Relaxed structures: P4/nmm Bi2OS2(001) on I4/mmm Sr2TiO4(001)

1 cell of Bi2OS2(001) on 1 of Sr2TiO4(001), with [010] along [010]; the film is strained by −1.8% and −1.8% in the plane and +1.7% along its normal. The learned potential PET-MAD placed the film on the substrate, for up to three pairs of terminations. DFT then relaxed up to 6 Å on each side of the interface, with the rest of the substrate held and the rest of the film rigid, and the same atoms of each slab alone.

The interface (8 Bi, 16 O, 8 S, 6 Sr and 3 Ti atoms), relaxed in r2SCAN+rVV10:
41
Lattice="3.8813 0 0 0 3.8813 0 0 0 57.6" pbc="T T F"
O 3.874 3.88 6.552
Sr 1.946 1.946 6.718
Ti 0.002 0.004 8.492
O 1.937 0.001 8.506
O 3.878 1.942 8.504
Sr 1.942 1.944 10.351
O 3.876 0.001 10.505
O 1.941 1.941 12.818
Sr 0 0 12.977
O 1.941 0 14.808
O 0 1.941 14.808
Ti 1.941 1.941 14.808
Sr 0 0 16.639
O 1.941 1.941 16.797
O 0.003 3.88 19.106
Sr 1.941 1.94 19.258
O 0.003 1.94 21.095
Ti 0.001 3.881 21.106
O 1.944 3.88 21.095
Sr 1.942 1.94 22.879
O 0.004 3.88 23.074
S 1.946 1.938 25.873
Bi 0.005 3.879 26.07
S 0.007 3.879 28.579
Bi 1.948 1.938 29.96
O 0.007 1.938 31.24
O 1.948 3.878 31.238
Bi 0.008 3.878 32.518
S 1.947 1.938 33.907
Bi 1.95 1.939 36.418
S 0.011 3.878 36.858
S 1.952 1.938 39.776
Bi 0.01 3.88 40.215
S 0.008 3.879 42.727
Bi 1.948 1.938 44.118
O 0.007 1.938 45.398
O 1.948 3.878 45.396
Bi 0.008 3.878 46.676
S 1.949 1.94 48.048
Bi 1.944 1.942 50.544
S 0.014 0 50.978

The strained slab of P4/nmm Bi2OS2(001) alone (8 Bi, 4 O and 8 S atoms), relaxed in r2SCAN+rVV10:
20
Lattice="3.8813 0 0 0 3.8813 0 0 0 38.4" pbc="T T F"
S 1.962 1.936 6.507
Bi 0.013 3.876 6.969
S 0.01 3.876 9.461
Bi 1.952 1.935 10.839
O 0.01 1.935 12.119
O 1.951 3.875 12.117
Bi 0.011 3.875 13.397
S 1.951 1.935 14.786
Bi 1.953 1.936 17.297
S 0.014 3.875 17.738
S 1.955 1.935 20.656
Bi 0.013 3.876 21.095
S 0.011 3.875 23.607
Bi 1.952 1.935 24.998
O 0.01 1.935 26.278
O 1.951 3.875 26.276
Bi 0.011 3.875 27.556
S 1.952 1.937 28.927
Bi 1.947 1.938 31.424
S 0.017 3.878 31.858
